Relaxed crystal structures

Ca2FeWO6 (P21/c), relaxed in r2SCANh:
{"group": "P2_1/c", "cell": {"a": 5.429, "b": 5.636, "c": 9.416, "beta": 126.04}, "sites": [["Ca", "4e", 0.2622, 0.0589, 0.7472], ["Fe", "2a", 0, 0, 0], ["W", "2d", 0.5, 0, 0.5], ["O", "4e", 0.161, 0.0291, 0.2568], ["O", "4e", 0.2609, 0.6872, 0.0462], ["O", "4e", 0.3676, 0.2181, 0.051]]}
